Relaxed structures from a DFT study of interstitial C near the interface of SiO2 on 4H-SiC(11-20)

They can include metastable forms and reference structures, such as a clean host or a free molecule. Learned potentials proposed many of the starting structures, and made any amorphous part.

A periodic cell (C81H4O57Si106), relaxed in r2SCAN:
248
Lattice="10.6618 0 0 0 10.0772 0 0.455 0.5969 26.1351" pbc="T T T"
C 8.092 2.135 0.516
Si 2.792 0.179 0.615
C 2.802 2.101 0.595
C 4.539 7.099 0.647
C 6.413 9.537 0.62
Si 8.11 0.233 0.71
Si 4.56 5.208 0.706
C 10.037 7.247 0.731
Si 6.332 7.644 0.659
Si 1.002 2.659 0.768
Si 6.318 2.747 0.762
C 0.919 4.555 0.767
C 6.326 4.619 0.806
Si 9.908 5.377 0.772
C 1.074 9.539 0.75
Si 1.163 7.695 0.876
Si 9.005 2.755 2.129
Si 0.113 0.198 2.217
Si 5.435 0.175 2.155
Si 3.681 2.694 2.184
C 3.67 4.577 2.228
C 7.257 7.13 2.215
Si 3.705 7.737 2.238
Si 9.033 7.796 2.224
C 3.662 9.641 2.187
C 9.003 9.682 2.222
C 0.101 2.081 2.258
C 5.446 2.063 2.251
C 9.012 4.646 2.255
Si 1.897 5.188 2.275
Si 7.234 5.248 2.299
C 1.969 7.058 2.359
Si 2.786 0.194 3.74
Si 8.112 0.222 3.749
C 2.777 2.086 3.739
C 8.115 2.115 3.712
C 6.341 9.643 3.717
Si 0.995 2.708 3.787
Si 6.333 2.708 3.777
C 1 4.589 3.803
C 6.332 4.598 3.802
Si 4.561 5.226 3.77
Si 9.894 5.24 3.792
C 4.596 7.126 3.762
C 9.9 7.141 3.771
Si 1.02 7.747 3.809
Si 6.363 7.758 3.754
C 1.013 9.636 3.755
Si 0.116 0.197 5.297
Si 5.447 0.195 5.277
C 0.11 2.087 5.318
C 5.445 2.088 5.311
Si 3.666 2.712 5.292
Si 8.998 2.721 5.283
C 3.669 4.602 5.304
C 8.999 4.608 5.315
Si 1.895 5.232 5.322
Si 7.223 5.236 5.324
C 1.905 7.128 5.332
C 7.236 7.132 5.298
Si 3.682 7.753 5.293
Si 9.006 7.762 5.302
C 3.671 9.642 5.284
C 8.996 9.653 5.289
Si 2.78 0.2 6.829
Si 8.109 0.202 6.83
C 2.777 2.094 6.84
C 8.107 2.096 6.829
C 1.001 4.605 6.85
Si 4.558 5.236 6.84
Si 9.889 5.239 6.843
C 4.567 7.132 6.823
C 9.896 7.136 6.836
Si 1.01 7.759 6.85
Si 6.341 7.758 6.829
C 1.002 9.647 6.837
C 6.333 9.646 6.824
Si 0.998 2.717 6.856
Si 6.328 2.716 6.852
C 6.331 4.605 6.854
Si 5.441 0.2 8.371
Si 10.772 0.205 8.378
C 5.439 2.094 8.397
C 10.771 2.098 8.4
Si 3.661 2.719 8.39
Si 8.993 2.72 8.377
C 3.664 4.606 8.373
C 8.996 4.608 8.37
Si 1.891 5.24 8.378
Si 7.221 5.237 8.383
C 1.901 7.136 8.375
C 7.231 7.133 8.364
Si 3.674 7.761 8.353
Si 9.005 7.761 8.369
C 8.995 9.649 8.368
C 3.664 9.651 8.37
C 2.774 2.108 9.944
C 8.1 2.094 9.918
Si 0.996 2.727 9.949
Si 6.321 2.716 9.946
C 1.002 4.613 9.909
C 6.323 4.604 9.919
Si 4.553 5.238 9.903
Si 9.887 5.241 9.896
C 4.569 7.133 9.867
C 9.905 7.136 9.897
Si 1.013 7.767 9.904
Si 6.345 7.757 9.896
C 6.326 9.648 9.911
C 0.997 9.658 9.916
Si 2.771 10.293 9.914
Si 8.104 10.278 9.907
C 8.979 4.602 11.412
Si 7.218 5.227 11.446
Si 1.9 5.251 11.432
C 1.913 7.148 11.428
C 7.268 7.123 11.413
Si 3.686 7.782 11.382
Si 9.029 7.766 11.43
C 3.656 9.658 11.445
C 8.993 9.655 11.44
C 5.43 2.093 11.505
C 10.764 2.113 11.514
Si 3.662 2.722 11.51
Si 8.981 2.719 11.459
C 3.674 4.612 11.453
Si 5.43 10.279 11.457
Si 10.765 10.297 11.456
C 4.665 7.163 12.81
C 0.975 4.64 12.936
Si 4.614 5.339 12.922
Si 9.889 5.255 12.902
Si 6.394 7.772 12.921
C 2.761 2.061 13.037
C 8.066 2.078 13
C 6.33 4.592 13.028
C 9.921 7.141 12.968
Si 1.032 7.799 12.96
C 6.325 9.638 12.97
C 0.973 9.663 12.99
Si 2.752 10.237 13.004
Si 8.084 10.258 12.983
Si 1.02 2.748 13.076
Si 6.288 2.691 13.084
C 3.522 4.947 14.34
Si 8.981 2.756 14.433
C 9.041 4.628 14.425
Si 1.781 5.428 14.417
Si 3.84 7.61 14.373
Si 7.304 5.288 14.469
C 7.244 7.14 14.483
C 2 7.265 14.47
Si 8.998 7.716 14.507
C 3.723 9.46 14.48
C 8.98 9.574 14.468
Si 10.69 10.242 14.512
C 10.72 2.06 14.596
Si 5.47 10.119 14.575
C 5.414 1.907 14.671
Si 3.513 2.256 14.74
C 3.968 3.967 15.144
H 8.481 9.947 15.37
H 2.825 1.435 15.745
O 0.916 5.062 15.735
O 4.764 7.18 15.698
O 9.682 6.945 15.832
O 3.116 9.355 15.835
O 6.201 9.385 15.849
O 6.694 4.833 15.912
Si 9.979 5.331 15.879
Si 1.764 8.389 15.941
O 0.596 9.513 15.861
O 5.804 2.314 16.027
O 0.347 2.436 16.012
O 8.472 2.366 15.955
Si 6.284 7.743 15.975
Si 5.415 3.903 16.206
Si 9.685 2.829 16.947
O 9.604 4.452 17.199
O 1.635 7.553 17.31
O 6.941 7.387 17.427
O 4.739 4.44 17.555
O 9.599 2.105 18.355
Si 1.759 7.731 18.909
Si 7.199 8.016 18.917
O 8.637 8.782 18.963
Si 4.713 4.229 19.132
O 3.332 8.018 19.155
O 5.904 8.963 19.15
O 0.66 8.843 19.337
O 4.078 2.804 19.443
O 6.257 4.271 19.561
O 3.801 10.407 19.605
O 1.466 6.404 19.802
Si 4.442 8.969 19.829
Si 9.348 2.075 19.945
O 3.855 5.345 19.891
Si 9.867 9.144 19.979
O 7.252 6.978 20.158
Si 3.354 1.675 20.299
O 1.76 1.901 20.27
O 9.761 0.608 20.413
O 7.824 2.362 20.368
O 10.241 3.175 20.716
Si 2.539 5.663 20.775
Si 6.964 3.628 20.857
Si 1.056 2.93 21.301
O 1.857 4.329 21.358
O 9.754 8.364 21.382
O 4.602 8.599 21.392
O 7.818 4.82 21.512
Si 7.216 6.312 21.637
O 3.734 1.684 21.863
O 5.824 3.214 21.897
O 3.045 6.569 22.024
O 5.688 6.336 22.192
Si 4.43 7.339 22.389
Si 4.995 2.135 22.743
O 1.032 2.292 22.798
O 8.122 7.023 22.77
Si 9.022 8.358 22.814
O 5.909 0.854 23.016
O 8.049 9.604 23.113
Si 7.223 0.649 23.933
O 8.064 2.042 23.926
O 4.408 7.897 23.902
O 10.035 3.777 24.033
O 10.162 8.294 23.965
O 4.496 2.821 24.102
Si 0.854 3.141 24.161
O 2.218 4.035 24.338
O 7.583 4.574 24.437
Si 8.637 3.318 24.742
Si 3.62 3.67 25.137
Si 3.955 8.37 25.368
Si 10.299 9.001 25.402
O 6.482 10.47 25.383
O 4.316 5.098 25.519
Si 7.76 5.815 25.498
O 7.443 7.44 25.463
O 0.959 9.982 25.524
O 3.864 10.011 25.474
O 9.136 10.132 25.517
O 0.747 2.471 25.636
H 6.007 2.897 25.735
O 9.371 5.67 25.666
O 2.464 7.767 25.692
H 1.9 5.545 26.029

A periodic cell (C81H4O57Si106, charge +1, net moment 1 μB), relaxed in r2SCAN:
248
Lattice="10.6618 0 0 0 10.0772 0 0.455 0.5969 26.1351" pbc="T T T"
C 8.096 2.131 0.514
Si 2.796 0.176 0.611
C 2.807 2.097 0.594
C 4.544 7.096 0.648
C 6.417 9.534 0.616
Si 8.114 0.23 0.705
Si 4.564 5.205 0.703
C 10.042 7.243 0.73
Si 6.336 7.641 0.655
C 1.078 9.535 0.747
Si 1.007 2.655 0.767
Si 6.323 2.743 0.758
C 0.924 4.551 0.766
C 6.33 4.615 0.804
Si 9.913 5.374 0.768
Si 1.167 7.691 0.874
Si 9.01 2.751 2.124
Si 0.118 0.194 2.212
Si 5.439 0.171 2.15
C 5.451 2.059 2.25
Si 3.687 2.69 2.179
C 3.675 4.574 2.226
C 7.262 7.127 2.213
Si 3.71 7.734 2.235
Si 9.037 7.792 2.219
C 3.666 9.637 2.186
C 9.008 9.679 2.219
C 0.106 2.077 2.258
C 9.017 4.641 2.253
Si 1.902 5.185 2.271
Si 7.24 5.244 2.293
C 1.974 7.055 2.359
Si 2.791 0.19 3.734
Si 8.117 0.218 3.743
C 2.783 2.082 3.737
C 8.121 2.111 3.71
Si 6.369 7.755 3.749
C 6.347 9.638 3.715
Si 1.001 2.704 3.783
Si 6.34 2.704 3.77
C 1.006 4.585 3.803
C 6.337 4.594 3.8
Si 4.567 5.222 3.763
Si 9.9 5.236 3.787
C 4.601 7.122 3.762
C 9.905 7.137 3.771
Si 1.025 7.743 3.805
C 1.018 9.632 3.753
Si 0.121 0.193 5.291
Si 5.453 0.191 5.27
C 0.116 2.083 5.317
C 5.451 2.083 5.309
Si 3.673 2.707 5.283
Si 9.005 2.717 5.276
C 3.674 4.597 5.302
C 9.005 4.604 5.314
Si 1.901 5.228 5.316
Si 7.23 5.232 5.316
C 1.911 7.123 5.332
C 7.242 7.128 5.298
Si 3.687 7.749 5.287
Si 9.012 7.758 5.296
C 3.677 9.638 5.282
C 9.002 9.649 5.288
Si 2.786 0.195 6.82
Si 8.115 0.198 6.822
C 2.784 2.088 6.836
C 8.114 2.092 6.828
Si 1.006 2.713 6.848
Si 6.337 2.711 6.843
Si 4.565 5.232 6.829
Si 9.896 5.236 6.837
C 4.572 7.127 6.825
C 9.901 7.132 6.838
Si 1.014 7.755 6.844
Si 6.346 7.753 6.823
C 1.008 9.643 6.837
C 6.339 9.641 6.822
C 1.007 4.601 6.851
C 6.338 4.6 6.852
Si 3.679 7.756 8.346
Si 5.448 0.194 8.361
Si 10.778 0.201 8.37
C 5.447 2.088 8.395
C 10.779 2.094 8.4
Si 3.669 2.712 8.375
Si 9.001 2.716 8.368
C 3.67 4.6 8.369
C 9.004 4.604 8.372
Si 1.897 5.237 8.372
Si 7.23 5.234 8.373
C 1.905 7.132 8.378
C 7.236 7.128 8.365
Si 9.01 7.757 8.363
C 3.671 9.645 8.368
C 9.001 9.645 8.368
C 2.781 2.097 9.933
C 8.111 2.09 9.919
Si 1.004 2.723 9.94
Si 6.334 2.709 9.933
C 1.008 4.609 9.914
C 6.334 4.598 9.919
Si 4.565 5.233 9.883
Si 9.894 5.238 9.891
C 4.573 7.127 9.874
C 9.908 7.133 9.902
Si 1.014 7.765 9.898
Si 6.351 7.753 9.89
C 6.333 9.642 9.91
C 1.001 9.656 9.917
Si 2.776 10.283 9.9
Si 8.111 10.274 9.9
C 3.671 4.597 11.435
C 8.998 4.6 11.423
Si 7.234 5.224 11.436
Si 1.9 5.253 11.427
C 1.911 7.146 11.434
C 7.268 7.118 11.421
Si 3.683 7.77 11.379
Si 9.033 7.764 11.43
C 3.663 9.646 11.444
C 8.998 9.652 11.44
Si 5.438 10.27 11.447
Si 10.769 10.298 11.45
C 5.44 2.085 11.502
C 10.778 2.116 11.518
Si 3.671 2.707 11.475
Si 8.995 2.715 11.452
C 4.648 7.135 12.838
Si 4.623 5.307 12.861
Si 9.896 5.259 12.917
Si 6.395 7.758 12.928
C 2.769 2.061 13.011
C 8.082 2.073 12.997
C 6.333 4.584 13.023
C 1.008 4.651 12.969
C 9.924 7.143 12.982
Si 1.029 7.809 12.957
C 6.325 9.628 12.969
C 0.973 9.668 12.992
Si 2.747 10.236 12.98
Si 8.092 10.251 12.978
Si 1.023 2.749 13.079
Si 6.319 2.686 13.06
C 3.507 4.902 14.342
Si 8.986 2.754 14.437
C 9.037 4.629 14.438
Si 3.834 7.67 14.375
Si 7.298 5.286 14.471
Si 1.755 5.486 14.458
C 7.236 7.136 14.494
C 2.009 7.297 14.483
Si 8.993 7.718 14.519
C 3.722 9.511 14.481
C 8.978 9.575 14.472
Si 10.687 10.248 14.516
C 10.727 2.066 14.599
Si 5.491 10.12 14.569
C 5.454 1.921 14.66
Si 3.572 2.217 14.658
C 3.97 3.975 15.139
H 8.481 9.952 15.374
O 4.74 7.18 15.685
H 2.862 1.578 15.773
O 0.908 5.093 15.767
O 9.669 6.949 15.848
O 3.113 9.404 15.832
O 6.641 4.832 15.9
Si 9.96 5.336 15.905
O 6.188 9.381 15.851
O 0.592 9.532 15.871
O 5.791 2.324 16.03
O 8.475 2.359 15.955
O 0.352 2.453 16.01
Si 6.272 7.738 15.987
Si 1.766 8.423 15.965
Si 5.404 3.894 16.278
Si 9.686 2.819 16.958
O 9.588 4.444 17.21
O 1.648 7.569 17.315
O 6.918 7.374 17.432
O 4.674 4.432 17.576
O 9.608 2.088 18.355
Si 1.755 7.735 18.925
Si 7.185 8.011 18.929
O 8.629 8.766 18.957
O 5.893 8.965 19.142
Si 4.683 4.222 19.172
O 3.329 8.015 19.158
O 0.648 8.844 19.331
O 4.049 2.796 19.451
O 6.24 4.259 19.538
O 3.79 10.402 19.61
O 1.455 6.405 19.806
Si 4.437 8.967 19.839
Si 9.339 2.062 19.95
O 3.836 5.347 19.915
Si 9.854 9.131 19.983
O 7.229 6.971 20.161
Si 3.335 1.662 20.317
O 1.742 1.893 20.279
O 7.809 2.359 20.338
O 9.739 0.593 20.415
O 10.225 3.164 20.721
Si 6.952 3.62 20.843
Si 2.515 5.665 20.798
Si 1.039 2.922 21.312
O 1.834 4.327 21.363
O 9.745 8.344 21.378
O 4.604 8.589 21.395
O 7.802 4.811 21.498
Si 7.201 6.303 21.644
O 3.722 1.671 21.877
O 5.803 3.204 21.869
O 3.026 6.577 22.037
O 5.672 6.319 22.193
Si 4.422 7.333 22.398
Si 4.992 2.129 22.744
O 1.025 2.281 22.804
O 8.11 7.014 22.771
Si 9.017 8.347 22.816
O 5.914 0.853 23.009
O 8.049 9.598 23.108
Si 7.227 0.645 23.929
O 8.067 2.039 23.92
O 4.414 7.895 23.906
O 10.039 3.775 24.034
O 10.161 8.284 23.962
O 4.508 2.825 24.1
Si 0.855 3.135 24.166
O 2.221 4.025 24.336
O 7.585 4.571 24.433
Si 8.64 3.315 24.737
Si 3.625 3.667 25.136
Si 3.96 8.368 25.371
Si 10.303 8.996 25.398
O 6.486 10.467 25.38
O 4.317 5.097 25.518
Si 7.764 5.811 25.494
O 7.447 7.436 25.461
O 0.963 9.977 25.521
O 3.869 10.008 25.473
O 9.141 10.128 25.513
O 0.748 2.466 25.64
H 6.009 2.891 25.735
O 9.375 5.666 25.664
O 2.469 7.762 25.693
H 1.906 5.541 26.028

A periodic cell (C81H4O57Si106, charge +2), relaxed in r2SCAN:
248
Lattice="10.6618 0 0 0 10.0772 0 0.455 0.5969 26.1351" pbc="T T T"
C 8.099 2.129 0.511
Si 2.798 0.175 0.607
C 2.81 2.095 0.59
C 4.546 7.094 0.648
C 6.419 9.532 0.612
Si 8.116 0.229 0.7
Si 4.566 5.204 0.7
C 10.043 7.24 0.729
Si 6.338 7.639 0.651
C 1.08 9.534 0.745
Si 1.011 2.654 0.766
Si 6.325 2.741 0.754
C 0.927 4.55 0.765
C 6.331 4.613 0.802
Si 9.916 5.372 0.764
Si 1.168 7.689 0.872
Si 5.442 0.17 2.145
Si 9.013 2.75 2.118
Si 0.12 0.193 2.208
C 5.454 2.058 2.248
Si 3.691 2.689 2.174
C 3.677 4.572 2.225
C 7.264 7.125 2.212
Si 3.712 7.732 2.232
Si 9.039 7.791 2.215
C 3.669 9.636 2.184
C 9.01 9.677 2.217
C 0.11 2.076 2.258
C 9.02 4.64 2.252
Si 1.905 5.184 2.267
Si 7.243 5.242 2.289
C 1.976 7.053 2.359
Si 2.793 0.189 3.728
Si 8.119 0.217 3.737
C 2.786 2.08 3.735
C 8.125 2.109 3.709
Si 6.371 7.753 3.744
C 6.35 9.637 3.714
Si 1.005 2.703 3.778
Si 6.344 2.703 3.764
C 1.008 4.583 3.803
C 6.34 4.592 3.799
Si 4.57 5.221 3.758
Si 9.903 5.235 3.782
C 4.604 7.12 3.763
C 9.907 7.136 3.771
Si 1.027 7.742 3.801
C 1.021 9.631 3.753
Si 0.124 0.192 5.285
Si 5.456 0.189 5.263
C 0.12 2.082 5.318
C 5.455 2.081 5.308
Si 3.678 2.705 5.275
Si 9.009 2.716 5.269
C 3.677 4.595 5.301
C 9.009 4.602 5.315
Si 1.904 5.227 5.311
Si 7.234 5.231 5.31
C 1.913 7.122 5.333
C 7.244 7.126 5.298
Si 3.69 7.748 5.283
Si 9.014 7.757 5.292
C 3.681 9.635 5.281
C 9.005 9.648 5.287
Si 2.788 0.192 6.812
Si 8.119 0.197 6.815
C 2.788 2.086 6.832
C 8.118 2.09 6.828
Si 1.01 2.711 6.841
Si 6.342 2.709 6.834
Si 4.57 5.231 6.82
Si 9.899 5.235 6.831
C 4.575 7.124 6.828
C 9.903 7.13 6.84
Si 1.016 7.754 6.839
Si 6.349 7.752 6.817
C 1.011 9.641 6.838
C 6.343 9.639 6.822
C 1.011 4.599 6.854
C 6.342 4.598 6.852
Si 3.681 7.754 8.342
Si 5.452 0.191 8.353
Si 10.78 0.201 8.363
C 5.452 2.086 8.394
C 10.783 2.093 8.401
Si 3.675 2.708 8.361
Si 9.007 2.715 8.361
C 3.673 4.596 8.368
C 9.008 4.602 8.375
Si 1.899 5.237 8.367
Si 7.236 5.232 8.364
C 1.907 7.131 8.383
C 7.238 7.126 8.369
Si 9.012 7.757 8.358
C 3.675 9.641 8.368
C 9.005 9.644 8.368
C 2.785 2.089 9.922
C 8.119 2.089 9.92
Si 1.009 2.722 9.932
Si 6.343 2.705 9.921
C 1.012 4.608 9.921
C 6.34 4.595 9.921
Si 4.574 5.233 9.864
Si 9.898 5.239 9.886
C 4.575 7.124 9.883
C 9.907 7.132 9.907
Si 1.012 7.765 9.893
Si 6.354 7.752 9.886
C 6.337 9.639 9.91
C 1.003 9.655 9.919
Si 2.779 10.274 9.889
Si 8.116 10.272 9.893
Si 3.678 2.694 11.442
Si 9.006 2.713 11.445
C 3.665 4.584 11.425
C 9.01 4.6 11.432
Si 7.248 5.225 11.425
Si 1.895 5.258 11.426
C 1.905 7.148 11.443
C 7.265 7.116 11.43
Si 3.673 7.759 11.38
Si 9.034 7.765 11.43
C 3.667 9.638 11.447
C 9.001 9.651 11.441
Si 5.443 10.262 11.439
Si 10.771 10.303 11.445
C 5.447 2.079 11.501
C 10.789 2.122 11.521
Si 4.647 5.279 12.795
Si 9.893 5.267 12.929
C 4.629 7.101 12.87
Si 6.395 7.745 12.94
C 2.774 2.07 12.986
C 8.099 2.068 12.993
Si 6.351 2.681 13.038
C 6.338 4.576 13.024
C 1.026 4.663 12.996
C 9.923 7.149 12.995
Si 1.022 7.827 12.955
C 6.323 9.618 12.969
C 0.972 9.682 12.998
Si 2.745 10.236 12.966
Si 8.097 10.245 12.973
Si 1.021 2.755 13.084
Si 8.99 2.754 14.441
C 9.031 4.632 14.45
C 3.443 4.885 14.379
Si 3.826 7.703 14.393
Si 7.296 5.288 14.476
Si 1.697 5.554 14.488
C 7.226 7.135 14.509
C 2.005 7.339 14.5
Si 8.986 7.724 14.532
C 3.72 9.553 14.485
C 8.973 9.579 14.477
Si 10.681 10.258 14.521
C 5.499 1.929 14.646
C 10.733 2.076 14.604
Si 3.649 2.215 14.561
Si 5.507 10.119 14.566
C 4.065 4.07 15.099
H 8.478 9.962 15.378
O 4.722 7.204 15.699
H 2.925 1.881 15.803
O 0.888 5.125 15.797
O 3.096 9.475 15.825
O 6.623 4.826 15.906
Si 9.931 5.343 15.934
O 9.648 6.955 15.866
O 6.188 9.39 15.855
O 0.575 9.557 15.887
O 5.787 2.32 16.027
O 8.476 2.355 15.956
O 0.355 2.471 16.011
Si 6.265 7.747 16.007
Si 1.762 8.469 15.991
Si 5.437 3.873 16.355
Si 9.685 2.811 16.971
O 9.566 4.437 17.224
O 1.66 7.593 17.32
O 6.908 7.369 17.441
O 4.612 4.391 17.586
O 9.618 2.07 18.357
Si 1.756 7.736 18.942
Si 7.178 8.011 18.946
O 8.626 8.753 18.958
O 5.886 8.97 19.138
Si 4.653 4.198 19.204
O 3.334 7.996 19.166
O 0.644 8.843 19.334
O 4.03 2.767 19.459
O 6.223 4.241 19.505
O 3.763 10.382 19.62
O 1.445 6.399 19.803
O 3.816 5.333 19.927
Si 4.435 8.958 19.851
Si 9.331 2.049 19.956
Si 9.848 9.119 19.993
O 7.208 6.965 20.168
Si 3.312 1.639 20.337
O 1.724 1.885 20.288
O 7.795 2.352 20.308
O 9.724 0.58 20.422
O 10.208 3.154 20.727
Si 6.939 3.609 20.823
Si 2.494 5.661 20.812
Si 1.021 2.914 21.324
O 1.811 4.323 21.369
O 9.738 8.324 21.381
O 4.612 8.576 21.401
O 7.785 4.8 21.479
Si 7.188 6.291 21.652
O 5.777 3.192 21.833
O 3.709 1.652 21.891
O 3.014 6.578 22.04
O 5.658 6.298 22.196
Si 4.417 7.322 22.406
Si 4.989 2.123 22.741
O 1.017 2.269 22.811
O 8.102 7.001 22.773
Si 9.011 8.334 22.822
O 5.92 0.855 23.002
O 8.046 9.589 23.106
Si 7.23 0.642 23.926
O 8.072 2.035 23.914
O 4.416 7.888 23.91
O 10.04 3.776 24.033
O 10.158 8.274 23.963
O 4.518 2.834 24.093
Si 0.854 3.131 24.17
O 2.223 4.018 24.332
O 7.585 4.568 24.429
Si 8.641 3.313 24.733
Si 3.628 3.666 25.132
Si 3.96 8.366 25.372
Si 10.304 8.993 25.395
O 6.487 10.466 25.376
O 4.317 5.097 25.517
Si 7.765 5.808 25.491
O 7.448 7.434 25.459
O 0.965 9.974 25.52
O 3.872 10.006 25.471
O 9.142 10.125 25.509
O 0.746 2.463 25.645
H 6.011 2.886 25.733
O 9.375 5.663 25.663
O 2.471 7.759 25.694
H 1.909 5.539 26.027

A periodic cell (C81H4O57Si106, charge +4), relaxed in r2SCAN:
248
Lattice="10.6618 0 0 0 10.0772 0 0.455 0.5969 26.1351" pbc="T T T"
C 8.082 2.142 0.508
Si 2.803 0.208 0.588
C 2.804 2.115 0.57
C 4.531 7.104 0.64
Si 6.324 7.632 0.636
C 6.403 9.541 0.579
Si 8.117 0.253 0.697
Si 0.999 2.658 0.731
Si 6.307 2.749 0.733
Si 4.548 5.213 0.682
C 10.032 7.242 0.734
C 1.064 9.552 0.721
C 0.913 4.556 0.76
C 6.314 4.62 0.787
Si 9.895 5.368 0.755
Si 1.152 7.662 0.875
Si 5.438 0.182 2.145
Si 8.995 2.746 2.109
Si 0.102 0.191 2.236
C 0.104 2.074 2.243
C 5.444 2.065 2.242
Si 3.674 2.696 2.157
C 3.669 4.581 2.224
C 7.258 7.127 2.205
Si 3.713 7.735 2.223
Si 9.028 7.786 2.225
C 3.658 9.639 2.171
C 9 9.678 2.22
C 9.012 4.639 2.251
Si 1.887 5.181 2.263
Si 7.222 5.238 2.277
C 1.975 7.061 2.363
Si 2.8 0.192 3.736
C 2.784 2.081 3.728
C 8.121 2.106 3.709
Si 6.368 7.746 3.748
C 1.022 9.626 3.748
C 6.344 9.632 3.702
Si 8.114 0.217 3.754
Si 1.001 2.7 3.773
Si 6.333 2.704 3.761
C 1.005 4.581 3.806
C 6.337 4.59 3.798
Si 4.559 5.22 3.762
Si 9.892 5.229 3.788
C 4.599 7.117 3.757
C 9.905 7.13 3.77
Si 1.026 7.734 3.819
Si 0.125 0.189 5.305
Si 5.457 0.185 5.277
C 0.12 2.074 5.315
C 5.456 2.074 5.306
Si 3.676 2.704 5.275
Si 9.006 2.713 5.275
C 3.681 4.589 5.311
C 9.009 4.595 5.323
Si 1.904 5.219 5.327
Si 7.23 5.224 5.319
C 1.916 7.113 5.34
C 7.245 7.119 5.296
Si 3.693 7.739 5.288
Si 9.016 7.746 5.306
C 3.684 9.627 5.277
C 9.007 9.637 5.286
Si 2.795 0.185 6.819
Si 8.123 0.187 6.837
C 2.792 2.077 6.826
C 8.123 2.077 6.83
Si 1.013 2.705 6.85
Si 6.345 2.703 6.84
Si 4.573 5.219 6.847
C 4.584 7.112 6.824
C 9.908 7.118 6.844
Si 6.358 7.741 6.83
C 1.017 9.629 6.838
C 6.349 9.627 6.82
C 1.018 4.589 6.867
C 6.348 4.589 6.861
Si 9.902 5.223 6.852
Si 1.021 7.74 6.856
Si 3.684 7.738 8.331
C 5.457 2.075 8.391
C 10.785 2.078 8.4
Si 3.681 2.708 8.36
Si 9.01 2.704 8.374
C 3.686 4.59 8.4
C 9.016 4.589 8.392
Si 1.907 5.217 8.4
Si 7.241 5.219 8.389
C 1.915 7.114 8.392
C 7.248 7.114 8.372
Si 9.022 7.74 8.375
C 3.682 9.627 8.361
C 9.011 9.627 8.374
Si 5.46 10.261 8.367
Si 10.783 10.264 8.379
C 2.778 2.087 9.891
C 8.121 2.073 9.925
Si 1.003 2.708 9.944
Si 6.347 2.699 9.932
C 6.353 4.589 9.941
Si 4.579 5.198 9.944
Si 9.906 5.215 9.925
C 4.596 7.102 9.873
C 9.921 7.109 9.912
Si 1.018 7.741 9.912
Si 6.378 7.742 9.896
C 1.01 9.631 9.92
C 6.349 9.625 9.915
Si 2.768 10.295 9.869
Si 8.13 10.258 9.916
C 1.023 4.592 9.952
Si 3.605 7.869 11.217
Si 3.655 2.645 11.44
C 7.3 7.103 11.432
C 3.66 9.687 11.411
Si 5.457 10.277 11.441
C 5.448 2.073 11.486
C 10.779 2.078 11.516
Si 9.009 2.7 11.46
C 3.683 4.539 11.499
C 9.023 4.583 11.468
Si 1.921 5.205 11.493
Si 7.241 5.194 11.478
C 1.939 7.115 11.463
Si 9.087 7.737 11.454
C 9.017 9.624 11.456
Si 10.79 10.259 11.471
C 4.811 7.452 12.579
C 2.736 2.001 12.941
C 8.108 2.057 13.004
C 6.36 4.532 13.046
Si 9.938 5.22 12.991
C 9.962 7.104 13.008
Si 1.077 7.727 13.029
Si 6.616 7.872 12.952
C 0.997 9.6 13.019
C 6.348 9.693 12.998
Si 2.74 10.219 12.975
Si 8.143 10.261 13.001
Si 6.346 2.642 13.058
Si 1.015 2.715 13.073
C 1.071 4.607 13.061
Si 4.517 4.78 13.156
C 4.443 6.584 13.405
C 3.762 9.491 14.416
Si 3.526 2.424 14.541
Si 8.977 2.738 14.469
C 9.02 4.613 14.499
Si 7.268 5.27 14.521
C 7.268 7.148 14.514
Si 9.049 7.688 14.55
C 9.007 9.547 14.488
Si 10.709 10.232 14.523
C 5.367 1.992 14.614
C 10.72 2.041 14.607
C 2.019 7.127 14.587
Si 5.494 10.199 14.621
C 3.634 4.287 14.725
Si 1.947 5.228 14.65
Si 3.735 7.734 14.839
H 8.517 9.933 15.392
H 2.863 1.747 15.673
O 3.134 9.163 15.85
O 5.498 2.614 15.923
O 0.919 4.997 15.871
O 6.389 4.968 15.854
O 9.732 6.92 15.865
O 4.831 7.194 15.906
O 6.214 9.425 15.863
O 0.618 9.533 15.885
O 8.436 2.313 15.964
O 0.319 2.41 16.015
Si 9.983 5.288 15.967
Si 1.632 8.306 16.037
Si 4.977 4.191 16.08
Si 6.372 7.79 16.053
Si 9.651 2.767 16.984
O 9.543 4.392 17.244
O 7.076 7.437 17.45
O 1.542 7.517 17.404
O 4.349 4.579 17.482
O 9.642 2.007 18.362
Si 1.698 7.775 19.016
Si 7.206 8.088 18.964
O 8.616 8.887 19.003
Si 4.544 4.281 19.063
O 3.28 8.051 19.149
O 5.848 8.961 19.09
O 3.957 2.832 19.35
O 6.118 4.314 19.389
O 0.628 8.934 19.371
O 3.781 10.434 19.599
Si 4.408 8.99 19.823
Si 9.299 2.092 19.947
O 3.754 5.371 19.922
O 1.387 6.477 19.924
Si 9.838 9.214 20.039
O 7.748 2.423 20.185
O 7.239 7.06 20.196
Si 3.288 1.705 20.261
O 1.69 1.915 20.252
O 9.685 0.656 20.53
O 10.174 3.206 20.714
Si 6.867 3.672 20.679
Si 2.467 5.681 20.849
Si 0.99 2.937 21.292
O 1.784 4.338 21.401
O 7.742 4.824 21.38
O 9.731 8.366 21.399
O 4.585 8.594 21.376
Si 7.192 6.313 21.632
O 3.681 1.733 21.827
O 5.772 3.226 21.759
O 3.02 6.571 22.089
O 5.673 6.339 22.204
Si 4.417 7.343 22.384
Si 4.968 2.182 22.663
O 0.983 2.275 22.787
O 8.129 6.962 22.788
Si 8.993 8.323 22.82
O 5.878 0.897 22.981
O 7.998 9.553 23.147
Si 7.184 0.652 23.879
O 8.064 2.016 23.923
O 4.423 7.92 23.899
O 4.52 2.877 24.047
O 10.024 3.793 24.037
O 10.147 8.275 23.972
Si 0.836 3.136 24.134
O 2.196 4.033 24.333
O 7.561 4.562 24.421
Si 8.624 3.314 24.701
Si 3.619 3.687 25.083
Si 3.953 8.38 25.346
Si 10.277 8.972 25.397
O 6.481 10.461 25.369
O 4.294 5.116 25.509
Si 7.748 5.815 25.459
O 7.437 7.443 25.451
O 3.853 10.021 25.464
O 9.169 10.143 25.533
O 0.736 2.461 25.62
O 0.96 9.984 25.558
H 5.991 2.874 25.719
O 9.356 5.679 25.658
O 2.455 7.783 25.69
H 1.892 5.544 26.018
